Relaxed structures from a DFT study of these cases:
- Al (Fm-3m)
- pseudomorphic Al on Os(0001)

They can include metastable forms and reference structures, such as a clean host or a free molecule. Learned potentials proposed many of the starting structures, and made any amorphous part.

Whole layers (AlOs8), relaxed in r2SCAN+rVV10 with the first 2 atoms held:
9
Lattice="2.7307 0 0 1.3654 2.3649 0 0 0 37.1" pbc="T T F"
Os 0 0 2
Os 2.731 1.577 4.155
Os 0 0 6.299
Os 2.731 1.577 8.466
Os 0 0 10.612
Os 2.731 1.577 12.778
Os 0 0 14.913
Os 2.731 1.577 17.049
Al 0 0 19.206

Whole layers (AlOs8), relaxed in r2SCAN+rVV10 with the first 2 atoms held:
9
Lattice="2.7307 0 0 1.3654 2.3649 0 0 0 37.1" pbc="T T F"
Os 0 0 2
Os 2.731 1.577 4.155
Os 1.365 2.364 6.298
Os 2.731 1.574 8.463
Os 1.365 2.362 10.613
Os 2.731 1.573 12.779
Os 1.365 2.361 14.907
Os 2.731 1.572 17.053
Al 1.365 0.784 19.225

Whole layers (AlOs8), relaxed in PBEsol with the first 2 atoms held:
9
Lattice="2.7284 0 0 1.3642 2.3629 0 0 0 37.0688" pbc="T T F"
Os 0 0 1.998
Os 2.728 1.575 4.151
Os 0 0 6.296
Os 2.729 1.575 8.464
Os 1.365 2.363 10.61
Os 2.729 1.575 12.777
Os 1.365 2.363 14.912
Os 2.729 1.575 17.047
Al 1.365 2.362 19.211

Whole layers (AlOs8), relaxed in rev-vdW-DF2 with the first 2 atoms held:
9
Lattice="2.7462 0 0 1.3731 2.3783 0 0 0 37.3107" pbc="T T F"
Os 0 0 2.011
Os 2.746 1.585 4.178
Os 0 0 6.335
Os 2.746 1.585 8.516
Os 0 0 10.675
Os 2.746 1.585 12.855
Os 0 0 15.002
Os 2.747 1.585 17.152
Al 1.373 2.378 19.328

Whole layers (AlOs8), relaxed in RPBE with the first 2 atoms held:
9
Lattice="2.7636 0 0 1.3818 2.3934 0 0 0 37.5471" pbc="T T F"
Os 0 0 2.024
Os 2.764 1.596 4.205
Os 0 0 6.375
Os 2.764 1.595 8.57
Os 1.383 2.393 10.742
Os 2.764 1.595 12.936
Os 1.383 2.393 15.095
Os 2.765 1.595 17.257
Al 1.383 2.393 19.453

Whole layers (Al2Os8), relaxed in r2SCAN+rVV10 with the first 2 atoms held:
10
Lattice="2.7307 0 0 1.3654 2.3649 0 0 0 37.1" pbc="T T F"
Os 0 0 2
Os 2.731 1.577 4.155
Os 0.001 0 6.298
Os 2.732 1.576 8.467
Os 0.002 0 10.613
Os 2.733 1.576 12.779
Os 0.003 0 14.917
Os 2.734 1.576 17.042
Al 1.368 2.365 19.137
Al 1.369 0.788 21.497

Whole layers (Al2Os8), relaxed in r2SCAN+rVV10 with the first 2 atoms held:
10
Lattice="2.7307 0 0 1.3654 2.3649 0 0 0 37.1" pbc="T T F"
Os 0 0 2
Os 2.731 1.577 4.155
Os 0 0 6.298
Os 2.731 1.576 8.468
Os 1.365 2.364 10.614
Os 2.731 1.576 12.778
Os 1.365 2.364 14.918
Os 2.731 1.576 17.046
Al 1.365 2.365 19.147
Al 2.73 1.577 21.508

Whole layers (Al2Os8), relaxed in PBEsol with the first 2 atoms held:
10
Lattice="2.7284 0 0 1.3642 2.3629 0 0 0 37.0688" pbc="T T F"
Os 0 0 1.998
Os 2.728 1.575 4.151
Os 0.001 0 6.295
Os 2.73 1.575 8.463
Os 0.002 0 10.61
Os 2.731 1.575 12.776
Os 0.002 0 14.914
Os 2.731 1.575 17.038
Al 1.367 2.363 19.138
Al 1.366 0.787 21.507

Whole layers (Al2Os8), relaxed in rev-vdW-DF2 with the first 2 atoms held:
10
Lattice="2.7462 0 0 1.3731 2.3783 0 0 0 37.3107" pbc="T T F"
Os 0 0 2.011
Os 2.746 1.585 4.178
Os 0.001 0 6.335
Os 2.749 1.585 8.516
Os 1.377 2.378 10.676
Os 2.751 1.585 12.855
Os 1.379 2.378 15.006
Os 2.752 1.585 17.144
Al 1.379 2.378 19.249
Al 1.377 0.792 21.635

Whole layers (Al2Os8), relaxed in RPBE with the first 2 atoms held:
10
Lattice="2.7636 0 0 1.3818 2.3934 0 0 0 37.5471" pbc="T T F"
Os 0 0 2.024
Os 2.764 1.596 4.205
Os 1.384 2.393 6.375
Os 2.769 1.595 8.57
Os 1.389 2.393 10.743
Os 2.773 1.595 12.936
Os 1.392 2.392 15.099
Os 2.774 1.594 17.249
Al 1.393 2.392 19.373
Al 1.393 0.797 21.772

Whole layers (Al3Os8), relaxed in r2SCAN+rVV10 with the first 2 atoms held:
11
Lattice="2.7307 0 0 1.3654 2.3649 0 0 0 37.1" pbc="T T F"
Os 0 0 2
Os 2.731 1.577 4.155
Os 0.001 0 6.298
Os 2.733 1.576 8.466
Os 1.369 2.364 10.614
Os 2.736 1.576 12.778
Os 1.371 2.364 14.919
Os 2.737 1.575 17.045
Al 1.374 2.363 19.146
Al 1.376 0.786 21.449
Al 2.744 1.574 23.782

Whole layers (Al3Os8), relaxed in r2SCAN+rVV10 with the first 2 atoms held:
11
Lattice="2.7307 0 0 1.3654 2.3649 0 0 0 37.1" pbc="T T F"
Os 0 0 2
Os 2.731 1.577 4.155
Os 2.73 0 6.298
Os 2.728 1.577 8.466
Os 2.728 0 10.614
Os 2.727 1.577 12.778
Os 2.726 0.001 14.918
Os 2.726 1.577 17.044
Al 2.726 0.001 19.154
Al 1.362 0.789 21.491
Al 2.727 0 23.878

Whole layers (Al3Os8), relaxed in PBEsol with the first 2 atoms held:
11
Lattice="2.7284 0 0 1.3642 2.3629 0 0 0 37.0688" pbc="T T F"
Os 0 0 1.998
Os 2.728 1.575 4.151
Os 2.727 0 6.294
Os 2.725 1.576 8.461
Os 2.724 0.001 10.609
Os 2.723 1.576 12.773
Os 2.722 0.001 14.913
Os 2.721 1.577 17.039
Al 2.721 0.001 19.154
Al 1.358 0.789 21.507
Al 2.72 1.577 23.904

Whole layers (Al3Os8), relaxed in rev-vdW-DF2 with the first 2 atoms held:
11
Lattice="2.7462 0 0 1.3731 2.3783 0 0 0 37.3107" pbc="T T F"
Os 0 0 2.011
Os 2.746 1.585 4.178
Os 2.746 0 6.334
Os 2.745 1.586 8.515
Os 2.745 0 10.677
Os 2.745 1.586 12.854
Os 2.745 0 15.007
Os 2.744 1.586 17.147
Al 2.744 0 19.265
Al 1.371 0.793 21.631
Al 2.74 1.587 24.057

Whole layers (Al3Os8), relaxed in RPBE with the first 2 atoms held:
11
Lattice="2.7636 0 0 1.3818 2.3934 0 0 0 37.5471" pbc="T T F"
Os 0 0 2.024
Os 2.764 1.596 4.205
Os 2.761 0 6.373
Os 2.759 1.596 8.566
Os 2.757 0.001 10.74
Os 2.756 1.597 12.93
Os 2.755 0.002 15.095
Os 2.754 1.597 17.246
Al 2.753 0.002 19.384
Al 1.376 0.799 21.758
Al 2.757 1.597 24.18

Whole layers (AlOs8, net moment 0.3 μB), relaxed in r2SCAN+rVV10 with the first 2 atoms held:
9
Lattice="2.7307 0 0 1.3654 2.3649 0 0 0 37.1" pbc="T T F"
Os 0 0 2
Os 2.731 1.577 4.155
Os 0 0 6.291
Os 2.731 1.577 8.459
Os 2.731 0 10.631
Os 2.73 1.577 12.755
Os 2.73 0 14.893
Al 2.73 1.577 17.03
Os 2.73 0 19.068

Whole layers (AlOs8, net moment 0.3 μB), relaxed in r2SCAN+rVV10 with the first 2 atoms held:
9
Lattice="2.7307 0 0 1.3654 2.3649 0 0 0 37.1" pbc="T T F"
Os 0 0 2
Os 2.731 1.577 4.155
Os 0 0 6.291
Os 2.731 1.577 8.458
Os 0 0 10.634
Os 2.731 1.577 12.757
Os 0 0 14.888
Al 2.731 1.577 17.026
Os 1.365 0.789 19.071

Whole layers (AlOs8), relaxed in PBEsol with the first 2 atoms held:
9
Lattice="2.7284 0 0 1.3642 2.3629 0 0 0 37.0688" pbc="T T F"
Os 0 0 1.998
Os 2.728 1.575 4.151
Os 0 0 6.288
Os 2.728 1.575 8.455
Os 0 0 10.63
Os 2.728 1.575 12.754
Os 0 0 14.884
Al 2.728 1.575 17.025
Os 1.364 0.788 19.073

Whole layers (AlOs8), relaxed in rev-vdW-DF2 with the first 2 atoms held:
9
Lattice="2.7462 0 0 1.3731 2.3783 0 0 0 37.3107" pbc="T T F"
Os 0 0 2.011
Os 2.746 1.585 4.178
Os 0 0 6.327
Os 2.746 1.586 8.507
Os 0 0 10.696
Os 2.746 1.586 12.832
Os 0 0 14.977
Al 2.746 1.586 17.12
Os 1.373 0.793 19.172

Whole layers (AlOs8), relaxed in RPBE with the first 2 atoms held:
9
Lattice="2.7636 0 0 1.3818 2.3934 0 0 0 37.5471" pbc="T T F"
Os 0 0 2.024
Os 2.764 1.596 4.205
Os 0 0 6.366
Os 2.764 1.596 8.559
Os 0 0 10.762
Os 2.764 1.596 12.91
Os 0 0 15.067
Al 2.764 1.596 17.232
Os 1.382 0.798 19.302
